Relaxed structures: amorphous SiO2/HfO2 with an oxide layer of 75% La and 25% Ce

Each slab has the added oxide between SiO2 below and HfO2 above. Learned potentials melted, quenched and relaxed it. DFT then relaxed only its middle, for up to 12 steps.

A slab (Ce2Hf24La6O109Si24), relaxed in r2SCAN:
165
Lattice="10.5 0 0 0 10.5 0 0 0 29" pbc="T T F"
O 4.016 4.548 5.016
O 1.372 5.433 5.135
O 9.2 5.596 5.088
O 5.059 8.904 5.096
O 6.581 5.103 5.222
O 3.246 7.139 5.195
O 7.426 7.683 5.261
O 7.062 10.428 5.334
O 5.934 2.507 5.379
O 8.515 2.015 5.483
O 2.529 9.743 5.474
Si 2.9 5.617 5.603
O 0.161 3.307 5.655
Si 5.436 4.038 5.687
Si 7.759 6.128 5.67
O 0.315 0.647 5.785
Si 0.003 4.905 5.809
Si 3.629 8.592 5.767
Si 6.535 8.962 5.763
Si 7.073 1.446 5.913
Si 9.963 1.967 6.185
Si 1.467 10.311 6.559
O 2.956 5.472 7.228
O 5.168 4.098 7.302
O 7.894 6.068 7.281
O 0.84 8.974 7.277
O 10.377 5.223 7.408
O 3.792 8.636 7.403
O 6.391 8.9 7.402
O 7.075 1.338 7.532
O 2.117 0.875 7.632
O 9.82 1.981 7.805
O 5.305 6.587 7.762
Si 4.356 5.309 8.027
O 4.625 1.343 8.111
Si 5.158 8.145 8.144
Si 9.157 5.873 8.261
Si 3.123 1.583 8.659
O 9.666 7.361 8.721
Si 6.08 1.566 8.763
O 2.743 3.132 8.77
Si 0.081 8.774 8.789
O 9.634 10.157 9.05
O 6.419 3.11 9.118
Si 9.698 1.293 9.263
O 8.72 4.837 9.449
O 5.092 8.672 9.614
O 4.381 5.152 9.687
Si 7.665 3.642 9.969
O 1.05 8.544 10.05
O 6.385 0.658 10.066
O 3.026 0.854 10.123
O 0.537 1.64 10.082
O 8.646 2.329 10.074
La 1.446 4.291 10.123
Si 1.816 1.332 11.1
Si 5.36 5.237 11.068
O 6.03 6.726 11.09
Si 5.376 8.199 11.094
O 6.746 4.328 11.157
Si 6.771 0.322 11.622
O 2.017 2.821 11.656
O 1.893 5.843 11.814
O 4.004 8.191 11.896
O 6.334 9.231 11.884
O 8.31 0.386 12.003
O 1.401 0.183 12.136
Ce 1.791 8.35 12.212
O 4.372 5.051 12.33
O 5.818 1.227 12.585
Si 2.901 5.443 13.059
La 9.969 0.312 13.54
O 0.273 8.612 13.6
O 2.968 6.839 13.907
O 2.408 4.251 14.021
Ce 4.872 8.436 14.143
Si 5.861 1.429 14.218
O 3.078 9.394 14.154
O 7.214 2.211 14.647
O 4.558 2.178 14.852
O 5.787 10.402 14.87
O 6.551 7.002 15.141
O 8.779 10.262 15.577
O 0.782 0.327 15.677
Hf 3.258 3.551 15.698
La 1.842 8.366 15.928
O 4.343 5.066 15.97
O 10.498 6.547 16.075
La 8.568 7.874 16.143
O 4.318 8.08 16.207
Si 9.977 0.213 16.603
La 7.774 3.104 16.633
Hf 5.465 6.482 16.761
La 4.58 0.291 17.011
O 1.771 3.953 17.194
O 3.636 2.345 17.336
O 9.643 1.596 17.431
O 6.481 4.73 17.632
Hf 0.642 5.528 17.638
O 10.039 9.378 17.556
O 6.851 7.884 17.683
O 2.232 6.784 17.816
O 2.686 9.591 17.782
O 6.478 1.766 17.865
O 9.554 4.232 18.414
O 9.61 7.051 18.693
O 5.018 6.522 18.867
O 5.686 10.037 19.041
Hf 2.853 2.927 19.067
Hf 9.775 1.933 19.453
O 3.647 4.738 19.463
Hf 5.828 4.683 19.522
Hf 6.119 8.157 19.493
O 0.508 0.256 19.621
O 8.415 0.368 19.637
O 3.304 1.067 19.578
Hf 9.706 9.078 19.563
Hf 6.523 1.229 19.729
Hf 2.771 6.538 19.68
Hf 2.395 9.894 19.687
O 0.989 5.592 19.774
Hf 9.33 5.512 19.946
O 0.98 2.816 20.105
O 4.995 2.819 20.051
O 7.396 5.788 20.057
O 7.938 2.841 20.175
O 1.044 8.281 20.227
O 4.012 8.274 20.225
O 7.94 8.353 20.297
O 2.652 4.363 21.838
O 6.154 4.364 21.838
O 9.652 4.363 21.837
O 2.651 9.615 21.85
O 6.154 9.614 21.848
O 9.65 9.615 21.853
O 2.652 1.834 22.037
O 6.15 1.835 22.038
O 9.651 1.836 22.039
O 2.652 7.089 22.042
O 6.151 7.088 22.041
O 9.652 7.088 22.043
Hf 0.902 2.949 22.319
Hf 4.401 2.948 22.321
Hf 7.9 2.95 22.32
Hf 0.902 8.203 22.334
Hf 4.402 8.201 22.332
Hf 7.902 8.202 22.333
Hf 2.651 0.366 23.432
Hf 6.151 0.364 23.431
Hf 9.65 0.367 23.433
Hf 2.651 5.611 23.424
Hf 6.151 5.611 23.424
Hf 9.651 5.61 23.424
O 0.902 1.511 23.849
O 0.901 4.315 23.794
O 4.403 4.315 23.795
O 7.904 4.316 23.794
O 0.902 9.569 23.809
O 4.406 9.567 23.806
O 7.899 9.569 23.809
O 4.4 1.509 23.852
O 7.899 1.511 23.85
O 0.902 6.755 23.853
O 4.4 6.755 23.854
O 7.899 6.756 23.853

A slab (Ce2Hf24La6O109Si24), relaxed in r2SCAN:
165
Lattice="10.5 0 0 0 10.5 0 0 0 30" pbc="T T F"
O 4.233 2.712 5.442
O 6.726 3.791 5.372
O 1.91 1.123 5.831
O 9.252 4.657 5.868
O 4.84 5.424 6.035
Si 5.255 3.833 6.057
O 0.233 6.815 6.185
O 0.331 9.541 6.207
Si 3.357 1.663 6.358
Si 7.985 3.82 6.4
O 4.16 0.255 6.586
O 8.288 2.269 6.718
O 8.543 8.26 6.66
Si 10.364 5.351 6.823
Si 10.164 8.204 6.82
Si 1.011 0.326 6.933
O 1.026 4.237 6.966
O 6.202 9.382 7.059
O 4.175 7.852 7.192
Si 4.406 6.244 7.401
Si 4.647 9.438 7.439
O 10.489 1.35 7.638
O 2.946 2.609 7.639
O 5.408 3.419 7.653
Si 7.622 9.087 7.713
O 7.623 4.59 7.79
O 3.037 5.492 7.792
Si 8.918 1.454 7.956
Si 2.288 4.052 7.967
O 8.337 10.475 8.05
O 1.908 10.267 8.157
O 9.9 5.67 8.355
O 10.433 8.205 8.434
Si 6.268 4.406 8.643
O 5.475 5.844 8.61
O 4.267 9.809 8.98
O 7.386 8.302 9.098
O 8.599 2.178 9.354
Si 10.288 6.881 9.361
O 1.863 3.987 9.538
Si 2.73 10.042 9.524
O 6.594 3.777 10.08
O 1.099 6.434 10.148
O 2.395 8.758 10.378
O 2.698 0.877 10.475
O 9.223 7.162 10.536
Si 7.654 2.623 10.601
Si 2.04 5.211 10.599
Si 7.907 8.071 10.598
O 3.538 5.677 10.81
O 6.777 1.318 11.009
O 8.131 9.501 11.314
La 4.088 7.771 11.428
O 6.876 7.177 11.516
O 5.491 9.54 11.522
Si 6.796 10.386 11.725
O 8.368 3.147 11.941
Si 2.724 0.978 12.082
O 1.455 4.803 12.114
O 1.763 2.218 12.528
O 4.148 1.18 12.782
O 2.005 10.161 12.761
Si 1.997 3.68 13.123
O 5.354 5.964 13.086
Si 6.787 6.755 13.082
O 7.068 0.159 13.36
O 3.602 3.948 13.404
O 7.997 5.977 13.737
O 3.101 7.971 13.927
O 6.403 8.081 14.004
La 8.284 3.718 14.1
Si 4.729 4.867 14.12
Si 2.233 9.332 14.094
O 1.165 3.86 14.519
Si 7.041 9.527 14.53
La 5.051 1.611 14.689
O 5.926 3.924 14.715
O 0.829 8.848 14.846
La 1.391 6.413 15.178
O 3.98 5.706 15.344
O 8.393 9.092 15.259
O 2.903 10.217 15.351
O 5.834 10.022 15.494
O 7.726 1.806 15.591
O 3.383 2.836 16.009
La 4.635 8.126 16.146
O 9.789 3.548 16.16
O 9.795 6.282 16.264
Hf 1.35 2.983 16.387
O 0.446 1.111 16.519
Hf 1.347 9.661 16.684
Hf 8.633 7.886 16.823
O 2.39 7.935 16.899
Hf 8.978 1.835 17.023
O 1.775 4.881 17.01
Ce 4.008 4.5 17.309
O 6.877 8.522 17.535
O 10.068 9.037 17.605
Hf 9.617 4.864 17.823
O 5.08 6.382 17.876
O 8.079 3.344 18.083
O 8.067 6.226 18.174
O 0.248 3.128 18.418
O 2.777 2.68 18.454
O 5.484 3.19 18.469
O 8.699 0.653 18.74
O 1.623 10.16 18.692
O 4.379 10.201 18.862
O 0.05 6.32 18.998
Hf 4.363 1.64 19.201
La 6.777 9.806 19.411
O 3.281 5.277 19.474
Hf 10.175 9.978 19.495
Hf 7.102 3.308 19.839
Hf 4.903 6.47 19.808
Hf 1.466 2.784 19.993
Hf 1.714 6.428 20.041
O 3.398 7.811 20.107
O 8.777 8.705 20.076
O 8.715 4.52 20.199
Hf 2.751 9.712 20.243
Ce 8.452 6.575 20.259
O 6.055 1.521 20.424
O 6.026 4.885 20.543
O 0.425 1.131 20.573
O 3.094 1.268 20.615
O 6.109 7.908 20.571
O 0.938 8.425 20.572
O 0.983 4.636 20.686
O 2.037 2.971 22.23
O 7.287 2.973 22.23
O 2.034 6.461 22.232
O 7.286 6.463 22.232
O 2.033 9.962 22.228
O 7.282 9.967 22.226
O 4.759 2.963 22.43
O 10.008 2.965 22.424
O 4.757 6.461 22.431
O 10.007 6.464 22.428
O 4.754 9.959 22.424
O 10.006 9.965 22.418
Hf 0.62 1.215 22.71
Hf 5.868 1.211 22.712
Hf 0.623 4.714 22.714
Hf 5.874 4.713 22.718
Hf 0.62 8.214 22.711
Hf 5.869 8.211 22.714
Hf 3.284 2.961 23.817
Hf 8.535 2.963 23.814
Hf 3.283 6.459 23.819
Hf 8.535 6.464 23.817
Hf 3.282 9.957 23.815
Hf 8.534 9.963 23.81
O 1.986 1.215 24.184
O 4.427 1.206 24.237
O 7.238 1.217 24.183
O 9.679 1.211 24.235
O 1.99 4.714 24.192
O 4.433 4.709 24.244
O 7.241 4.716 24.193
O 9.682 4.712 24.238
O 1.986 8.211 24.187
O 4.428 8.211 24.242
O 7.238 8.218 24.185
O 9.679 8.217 24.236

A slab (Ce2Hf24La6O109Si24), relaxed in r2SCAN:
165
Lattice="10.5 0 0 0 10.5 0 0 0 30" pbc="T T F"
O 2.177 1.953 5.232
O 4.917 3.121 5.494
O 10.025 1.533 5.65
O 7.594 2.522 5.747
O 1.139 9.95 5.752
O 7.888 10.375 5.879
Si 1.027 1.058 6.011
Si 3.613 2.255 6.005
O 4.228 0.771 6.179
Si 8.544 1.323 6.295
Si 6.32 3.353 6.331
O 6.665 4.953 6.339
O 7.317 7.693 6.277
O 0.892 7.412 6.491
O 9.104 5.886 6.612
O 3.289 8.769 6.63
O 0.946 4.78 6.833
Si 1.653 8.799 6.8
Si 7.544 6.204 6.919
Si 7.343 9.203 6.88
Si 0.102 6.146 7.141
Si 4.272 9.977 7.149
O 3.107 3.1 7.305
O 5.803 9.532 7.271
O 1.308 1.248 7.616
O 6.145 2.661 7.81
Si 2.081 4.221 7.841
O 8.712 1.345 7.94
O 3.034 5.487 8.196
O 8.376 9.32 8.159
O 1.35 9.315 8.341
O 3.615 0.023 8.534
O 7.179 6.339 8.498
Si 2.012 0.276 8.727
O 10.498 6.438 8.72
Si 8.544 0.18 9.063
O 1.399 3.72 9.221
Si 5.558 2.89 9.449
Si 3.863 5.7 9.518
O 4.834 6.977 9.538
O 4.779 4.397 9.752
Si 6.435 6.86 9.909
O 7.214 0.395 9.952
O 9.757 0.154 10.121
O 4.673 1.822 10.129
Si 0.835 6.528 10.137
O 1.807 0.78 10.201
O 9.496 3.237 10.176
O 6.909 3.163 10.416
O 2.521 6.125 10.435
O 6.782 8.402 10.357
Si 0.473 3.745 10.519
O 0.681 7.829 10.98
O 0.254 5.268 11.069
Si 6.93 9.799 11.099
Si 8.269 3.099 11.24
O 6.599 6.037 11.277
Si 9.468 0.357 11.709
Si 1.72 1.316 11.666
O 1.174 2.855 11.699
O 8.686 1.73 12.058
O 8.307 9.749 12.078
O 5.81 10.347 12.13
O 3.531 9.252 12.309
O 0.466 0.487 12.408
O 3.1 1.291 12.508
O 8.216 4.147 12.457
La 2.401 7.427 12.569
Si 4.248 0.096 12.694
La 5.855 4.67 13.027
La 9.396 5.972 13.436
O 0.553 7.86 13.688
O 3.503 5.528 13.861
O 0.841 4.706 13.995
O 8.306 7.966 14.127
O 4.653 0.34 14.247
Ce 6.771 9.655 14.566
La 0.399 2.274 14.742
O 5.388 3.052 14.782
Si 2.276 4.886 14.756
O 9.717 0.265 14.902
O 7.236 5.02 14.935
Hf 9.997 8.734 15.047
O 2.599 3.34 15.214
O 5.851 7.96 15.284
O 7.085 1.041 15.534
Hf 3.927 1.804 15.529
O 2.083 0.756 15.621
O 9.876 6.748 15.838
O 8.963 2.992 15.907
O 2.063 5.898 16.011
Hf 6.866 3.384 16.131
O 3.489 9.209 16.333
O 8.23 9.231 16.382
La 7.645 6.895 16.629
La 4.064 7.085 16.591
O 0.825 9.024 16.582
Hf 8.765 0.645 16.733
Si 2.15 9.99 16.696
O 5.365 4.62 17.191
O 4.359 1.647 17.368
O 0.022 1.677 17.414
Hf 0.59 6.599 17.48
O 7.621 1.946 17.843
O 7.794 4.62 17.8
Hf 9.44 3.422 17.952
O 0.334 4.743 17.953
O 2.219 0.069 18.234
O 2.303 7.34 18.251
O 5.781 7.259 18.282
O 9.398 7.421 18.36
O 9.148 10.423 18.797
O 5.788 10.256 19.011
Ce 5.91 4.982 19.14
Hf 4.042 0.925 19.276
Hf 0.584 0.91 19.359
Hf 7.376 0.787 19.552
O 2.278 2.093 19.729
O 5.742 2.359 19.712
O 9.465 2.455 19.711
Hf 2.316 8.041 20.104
Hf 5.717 8.296 20.051
Hf 9.458 8.359 20.077
O 0.7 9.442 20.118
O 3.84 9.379 20.14
O 7.129 6.394 20.278
O 4.103 6.669 20.318
O 0.536 6.806 20.363
O 7.575 9.15 20.387
O 4.063 4.04 21.14
O 7.513 3.988 21.189
O 0.558 4.011 21.267
O 0.472 1.428 21.436
O 4.083 1.451 21.432
O 7.553 1.46 21.452
Hf 2.294 3.007 21.616
Hf 5.751 2.984 21.707
Hf 9.318 3.06 21.7
O 5.767 7.456 22.05
O 2.265 7.457 22.056
O 9.279 7.453 22.054
Hf 0.537 5.919 22.254
Hf 4.037 5.922 22.253
Hf 7.541 5.92 22.252
O 5.787 4.936 22.749
O 2.27 10.027 22.732
O 5.775 10.029 22.72
O 9.27 10.023 22.735
O 2.286 4.934 22.751
O 9.285 4.93 22.76
Hf 0.515 0.626 23.279
Hf 4.017 0.628 23.269
Hf 7.518 0.627 23.281
O 2.275 1.964 23.434
O 5.774 1.964 23.437
O 9.276 1.96 23.453
Hf 2.272 8.359 23.861
Hf 5.773 8.364 23.856
Hf 9.276 8.356 23.862
O 0.527 7.105 23.999
O 4.026 7.109 23.993
O 7.526 7.111 23.99
O 0.522 9.546 24.581
O 7.516 9.549 24.581
O 4.028 9.55 24.572

A slab (Ce2Hf24La6O109Si24), relaxed in r2SCAN:
165
Lattice="10.5 0 0 0 10.5 0 0 0 30" pbc="T T F"
O 7.251 0.693 5.474
O 0.292 7.362 5.505
O 4.544 0.043 5.558
O 1.915 9.595 5.63
O 9.718 9.804 5.59
O 3.735 7.748 5.699
O 5.562 2.706 5.948
O 0.119 4.393 5.923
Si 5.759 1.071 6.111
Si 0.486 8.895 6.074
Si 3.477 9.357 6.08
Si 8.717 0.44 6.206
O 9.642 1.796 6.204
O 4.323 5.068 6.204
Si 0.344 5.976 6.401
Si 3.5 6.407 6.661
Si 5.507 4.121 6.82
Si 10.071 3.192 6.917
O 1.92 6.02 6.879
O 6.832 5.11 6.951
O 9.479 6.137 7.331
O 5.866 0.78 7.707
O 8.721 3.647 7.681
O 0.529 8.757 7.709
O 3.595 9.379 7.708
O 8.28 10.356 7.677
Si 8.234 5.179 7.818
O 0.654 3.058 8.133
O 4.152 6.838 8.088
O 6.113 8.684 8.094
O 5.189 3.599 8.328
Si 6.819 10.139 8.361
Si 4.563 8.34 8.512
O 0.574 0.648 8.704
Si 0.458 9.596 9.081
O 7.909 5.898 9.183
Si 0.683 2.071 9.398
Si 5.389 3.696 9.93
O 6.82 10.468 9.963
O 4.37 8.265 10.103
O 9.673 9.367 10.123
O 2.009 2.076 10.299
O 6.47 2.568 10.313
O 9.902 2.275 10.362
O 1.505 9.328 10.355
O 5.881 5.141 10.534
O 4.425 0.968 10.626
Si 7.409 5.773 10.681
Si 6.038 1.078 10.836
O 4.016 3.53 10.798
Si 3.352 2.063 11.175
O 7.17 7.232 11.319
Si 0.216 9.531 11.4
O 8.449 4.87 11.476
La 3.921 6.698 11.636
Si 10.067 1.985 11.956
O 0.124 0.47 12.137
O 1.221 6.083 12.137
O 6.323 1.098 12.434
O 0.493 3.161 12.54
O 0.192 8.494 12.604
O 3.155 1.819 12.746
O 8.664 2.131 12.724
Si 6.972 7.584 12.909
Ce 9.9 4.904 13.041
O 5.415 7.954 13.117
Si 1.141 7.307 13.186
O 2.639 7.847 13.4
Si 7.235 1.985 13.465
O 8.003 8.648 13.462
O 7.284 6.102 13.632
O 6.694 3.513 13.728
O 4.668 5.387 13.751
Si 6.162 5.008 14.174
Si 3.103 1.545 14.357
O 0.309 6.785 14.474
O 3.652 0.05 14.803
O 7.353 1.156 14.843
O 1.595 1.849 14.858
O 9.554 3.971 14.864
La 4.123 8.32 15.06
O 4.188 2.476 15.16
La 8.683 9.458 15.364
O 1.837 4.94 15.729
O 6.268 5.152 15.81
Hf 0.772 3.253 16.011
O 6.454 9.051 16.211
La 5.521 0.802 16.334
La 3.986 4.378 16.541
Hf 0.62 6.582 16.585
O 2.482 7.576 16.745
O 9.66 7.927 16.695
Ce 8.15 4.13 16.81
O 9.721 2.259 16.969
O 10.095 4.91 17.14
O 6.467 2.739 17.258
O 2.262 2.906 17.374
La 6.45 7.641 18.201
O 7.63 5.69 18.389
O 4.431 8.857 18.412
O 4.441 6.117 18.517
O 1.238 6.33 18.638
O 4.646 0.997 18.727
O 1.029 0.824 18.845
O 7.953 0.776 18.772
Hf 2.953 7.477 18.765
Hf 9.765 1.951 18.925
O 4.46 3.463 18.878
Hf 6.281 2.345 19.274
Hf 2.612 2.388 19.276
O 8.279 3.339 19.26
O 0.605 3.365 19.53
O 2.576 8.997 20.104
O 6.405 9.051 20.069
O 9.731 9.053 20.071
Hf 4.53 10.087 20.13
Hf 4.527 4.974 20.306
Hf 7.863 5.087 20.3
Hf 1.07 5.162 20.29
Hf 0.91 10.075 20.385
Hf 8.064 10.106 20.395
O 6.224 3.803 20.638
O 2.755 3.898 20.597
O 6.25 6.307 20.736
O 2.849 6.379 20.71
O 2.834 0.972 20.783
O 6.232 0.982 20.819
O 9.734 1.035 20.832
O 9.717 5.883 20.767
O 1.011 5.093 22.444
O 4.51 5.091 22.442
O 8.008 5.093 22.445
O 1.012 10.344 22.441
O 4.509 10.34 22.443
O 8.008 10.343 22.44
O 1.011 2.37 22.637
O 4.51 2.367 22.637
O 8.009 2.369 22.636
O 1.009 7.618 22.635
O 4.51 7.615 22.637
O 8.009 7.618 22.636
Hf 2.759 1.253 22.928
Hf 6.259 1.252 22.927
Hf 9.759 1.255 22.924
Hf 2.758 6.502 22.925
Hf 6.258 6.502 22.928
Hf 9.758 6.504 22.928
Hf 1.011 3.838 24.028
Hf 4.51 3.837 24.026
Hf 8.01 3.838 24.027
Hf 1.011 9.088 24.024
Hf 4.51 9.086 24.026
Hf 8.01 9.088 24.024
O 2.76 5.129 24.399
O 6.257 5.129 24.4
O 9.759 5.132 24.401
O 2.759 10.379 24.4
O 6.26 10.379 24.399
O 9.759 10.381 24.393
O 2.76 2.688 24.454
O 6.26 2.688 24.453
O 9.76 2.69 24.452
O 2.759 7.938 24.45
O 6.26 7.938 24.453
O 9.76 7.941 24.452

A slab (Ce2Hf24La6O109Si24), relaxed in r2SCAN:
165
Lattice="10.5 0 0 0 10.5 0 0 0 30" pbc="T T F"
O 6.674 5.241 5.432
O 9.338 4.465 5.573
O 5.724 2.921 5.677
O 8.583 6.984 5.662
O 5.652 0.36 5.806
O 0.932 2.723 5.949
O 3.814 4.537 5.888
O 0.122 8.522 5.904
O 7.84 9.416 5.9
O 1.144 0.239 6.147
Si 5.435 4.437 6.131
Si 8.158 5.497 6.062
O 5.369 8.294 6.052
O 3.397 1.702 6.24
O 3.029 6.829 6.269
Si 9.041 8.372 6.318
Si 5.002 1.686 6.423
Si 0.051 3.935 6.527
Si 6.322 9.556 6.466
Si 1.845 1.586 6.649
O 1.177 5.092 6.749
O 2.973 9.179 6.794
Si 1.333 9.261 6.751
Si 2.759 5.348 6.85
Si 4.019 7.942 6.884
O 5.596 4.886 7.693
O 8.157 5.403 7.689
O 9.838 3.473 7.921
O 8.956 8.503 7.94
O 5.412 1.902 7.968
O 6.14 9.698 8.084
O 1.737 1.59 8.269
O 4.577 7.365 8.321
O 0.969 8.95 8.307
O 3.217 5.222 8.433
Si 8.679 4.283 8.74
Si 4.744 5.787 8.746
O 9.903 0.354 9.002
Si 9.995 9.21 8.953
O 7.448 3.324 9.198
Si 6.107 2.433 9.329
Si 0.705 1.184 9.447
Si 6.165 9.983 9.681
O 6.456 1.03 10.034
O 9.31 4.971 10.044
O 5.024 3.2 10.224
O 5.489 5.828 10.156
O 4.751 9.486 10.337
O 10.11 8.528 10.377
O 1.632 0.35 10.569
O 0.296 2.304 10.562
O 7.337 9.332 10.635
O 2.665 2.793 11.215
Ce 1.486 7.999 11.237
O 0.908 5.964 11.328
Si 1.53 1.732 11.543
Si 9.927 5.234 11.53
Si 4.144 3.276 11.592
Si 5.244 5.905 11.791
Si 4.545 8.995 11.891
O 4.042 4.833 12.028
O 4.552 7.38 11.961
O 9.077 6.471 12.213
Si 7.381 9.804 12.215
O 3.066 9.346 12.423
O 9.72 4.048 12.593
O 5.779 9.681 12.729
O 7.831 0.743 12.753
O 4.691 2.341 12.751
O 6.466 5.624 12.757
O 0.324 8.445 12.893
O 1.268 1.405 13.069
O 8.185 8.73 13.067
Si 9.402 7.701 13.202
La 9.616 1.997 14.008
La 5.918 1.385 14.228
Ce 7.988 5.089 14.392
O 7.542 2.974 14.605
La 2.104 10.131 14.599
O 9.279 7.133 14.705
O 1.411 7.869 15.161
O 10.381 0.03 15.252
O 4.293 0.213 15.406
O 10.06 3.994 15.424
O 4.052 7.554 15.864
O 7.314 5.668 16.184
Si 2.505 7.491 16.272
La 9.756 8.696 16.378
Hf 1.002 4.26 16.637
O 1.813 2.529 16.946
O 2.102 6.01 16.93
La 4.942 9.288 17.011
O 7.427 9.371 16.96
O 2.328 8.928 17.163
O 0.454 4.55 18.487
La 7.288 5.664 18.469
O 5.903 3.533 18.698
O 8.827 7.713 18.683
O 0.929 0.34 18.81
O 3.471 0.448 18.784
O 8.721 0.648 18.906
Hf 2.134 2.058 18.874
O 8.534 3.749 18.905
O 0.881 7.548 18.901
Hf 7.629 9.365 18.949
O 3.085 3.994 18.974
O 3.426 7.419 18.967
O 6.158 0.375 19.142
Hf 2.059 5.821 19.221
Hf 2.096 9.195 19.232
O 6.039 8.169 19.253
Hf 7.297 2.198 19.405
O 0.637 2.39 20.247
Hf 4.688 3.938 20.299
O 5.788 5.647 20.299
Hf 10.087 0.552 20.396
Hf 9.901 4.096 20.354
Hf 9.97 7.493 20.412
Hf 4.648 0.632 20.459
Hf 4.713 7.316 20.469
O 0.682 5.74 20.694
O 0.68 9.26 20.736
O 3.339 2.162 20.772
O 8.663 5.804 20.798
O 3.61 9.274 20.83
O 8.599 9.268 20.849
O 8.667 2.242 20.949
O 5.891 2.269 20.872
O 3.347 5.724 20.896
O 4.55 0.491 22.535
O 9.801 0.5 22.539
O 4.544 3.995 22.53
O 9.795 4.009 22.536
O 4.551 7.49 22.537
O 9.803 7.514 22.546
O 2.02 0.498 22.731
O 7.27 0.499 22.735
O 2.015 3.998 22.722
O 7.267 4.004 22.729
O 2.021 7.5 22.734
O 7.273 7.503 22.741
Hf 3.131 2.249 23.011
Hf 8.38 2.253 23.016
Hf 3.135 5.747 23.013
Hf 8.385 5.753 23.025
Hf 3.136 9.248 23.018
Hf 8.389 9.253 23.03
Hf 0.547 0.502 24.124
Hf 5.796 0.496 24.122
Hf 0.547 4.001 24.119
Hf 5.793 3.997 24.118
Hf 0.553 7.503 24.129
Hf 5.798 7.495 24.126
O 4.495 2.248 24.488
O 6.938 2.249 24.541
O 1.69 2.252 24.541
O 9.746 2.26 24.49
O 1.697 5.747 24.54
O 4.5 5.74 24.491
O 9.754 5.757 24.499
O 4.501 9.244 24.495
O 1.696 9.253 24.546
O 9.752 9.261 24.51
O 6.942 5.746 24.55
O 6.942 9.249 24.552

A slab (Ce2Hf24La6O109Si24), relaxed in r2SCAN:
165
Lattice="10.5 0 0 0 10.5 0 0 0 30" pbc="T T F"
O 9.456 5.36 5.503
O 6.75 5.894 5.524
O 4.896 7.964 5.498
O 4.37 0.25 5.799
O 0.571 7.324 5.799
O 1.628 4.806 5.885
O 2.514 9.02 5.9
O 4.18 5.397 5.957
Si 5.356 6.507 6.117
O 3.513 2.834 6.244
Si 0.357 5.767 6.238
Si 4.083 9.208 6.223
O 6.089 2.103 6.265
Si 8.049 5.33 6.329
O 0.042 10.028 6.253
Si 1.043 8.726 6.459
Si 4.574 1.642 6.617
Si 3.06 4.377 6.557
O 7.927 3.803 6.838
O 8.487 1.21 7.035
Si 7.349 2.369 7.246
Si 9.803 0.37 7.457
O 8.207 6.273 7.65
O 5.62 6.753 7.7
O 4.476 9.098 7.804
O 0.142 5.611 7.859
O 1.114 8.47 8.052
O 4.504 1.344 8.222
O 0.369 1.413 8.161
O 2.906 4.525 8.181
Si 4.758 7.742 8.638
O 9.441 9.755 8.586
O 6.78 2.412 8.782
Si 9.351 6.058 8.764
O 3.315 7.041 8.804
Si 0.017 8.71 9.209
Si 5.426 1.722 9.44
Si 2.86 5.593 9.415
O 9.591 7.444 9.542
Si 0.148 1.82 9.727
O 0.741 3.291 9.786
O 9.268 4.969 9.93
O 5.655 8.171 9.948
O 5.563 0.302 10.148
O 9.071 1.642 10.111
O 1.434 5.677 10.191
O 4.468 2.601 10.378
O 1.012 8.947 10.509
Si 0.246 4.611 10.554
O 3.972 5.157 10.551
Si 6.176 9.478 10.783
O 0.895 1.025 10.933
O 7.755 9.887 10.867
Si 8.255 0.893 11.307
Si 4.085 3.751 11.401
O 7.092 1.886 11.811
Si 2.018 8.985 11.838
O 3.22 10.165 11.933
O 10.482 4.368 12.098
O 2.663 7.629 12.322
O 5.681 9.358 12.328
Si 0.397 0.666 12.434
O 2.811 3.737 12.381
O 5.408 3.878 12.372
O 9.288 0.631 12.529
O 0.969 9.716 12.933
Si 6.156 2.519 13.022
Si 4.495 10.282 12.972
O 4.994 1.342 13.186
O 0.954 1.696 13.531
La 3.964 5.991 13.51
Hf 1.074 3.809 13.638
O 7.018 3.048 14.241
O 1.712 5.657 14.186
O 6.018 6.828 14.292
O 4.125 9.717 14.451
O 9.94 4.021 14.837
La 7.676 5.241 14.854
O 4.371 4.093 15.053
La 2.059 0.326 15.25
O 1.983 3.035 15.479
O 9.615 7.007 15.545
Hf 1.105 6.824 15.644
O 1.102 8.818 15.734
La 5.54 8.256 15.948
Si 3.509 3.259 16.081
O 3.378 6.965 16.105
La 9.373 9.126 16.477
O 3.751 1.634 16.591
La 10.478 3.322 16.846
O 6.895 6.108 16.838
O 7.112 10.006 16.767
O 0.33 0.785 16.916
O 1.003 5.562 17.221
O 3.487 3.948 17.554
Ce 3.517 6.079 18.081
O 9.028 4.862 18.445
O 5.581 7.74 18.448
Ce 7.082 0.773 18.513
O 1.536 7.738 18.543
Hf 3.64 1.528 18.622
O 9.051 2.18 18.583
O 5.532 2.449 18.647
O 9.115 10.08 18.613
O 1.649 2.496 18.706
O 8.953 7.46 18.671
Hf 7.163 6.161 18.785
Hf 0.268 0.82 19.008
Hf 0.142 6.14 19.017
O 4.898 10.422 19.032
O 2.233 0 19.119
O 5.234 5.24 19.206
O 2.195 5.334 19.596
Hf 8.888 3.474 20.131
Hf 5.474 8.757 20.133
Hf 1.812 8.755 20.184
Hf 8.902 8.796 20.233
O 7.18 9.902 20.234
Hf 5.612 3.589 20.284
O 7.316 4.692 20.286
Hf 1.743 3.594 20.395
O 0.012 4.641 20.445
O 3.656 2.614 20.543
O 0.139 9.88 20.489
O 7.184 2.216 20.643
O 7.127 7.432 20.602
O 3.65 7.942 20.613
O 0.131 2.143 20.686
O 0.147 7.404 20.684
O 1.896 0.477 22.283
O 5.406 0.477 22.284
O 8.897 0.475 22.287
O 1.896 5.727 22.283
O 5.403 5.728 22.285
O 8.896 5.724 22.287
O 1.895 3.001 22.476
O 5.398 3.002 22.478
O 8.895 3 22.484
O 1.898 8.252 22.475
O 5.4 8.252 22.479
O 8.898 8.251 22.481
Hf 0.145 1.885 22.77
Hf 3.648 1.888 22.767
Hf 7.146 1.885 22.772
Hf 0.147 7.136 22.769
Hf 3.648 7.138 22.767
Hf 7.149 7.135 22.771
Hf 1.897 4.472 23.865
Hf 5.398 4.471 23.867
Hf 8.896 4.471 23.87
Hf 1.899 9.722 23.866
Hf 5.401 9.722 23.868
Hf 8.899 9.721 23.87
O 0.148 0.514 24.242
O 3.649 0.514 24.236
O 7.148 0.512 24.246
O 0.146 5.764 24.241
O 3.646 5.764 24.237
O 7.147 5.762 24.244
O 0.148 3.323 24.294
O 3.645 3.324 24.291
O 7.144 3.321 24.297
O 0.15 8.573 24.293
O 3.648 8.574 24.292
O 7.149 8.571 24.297
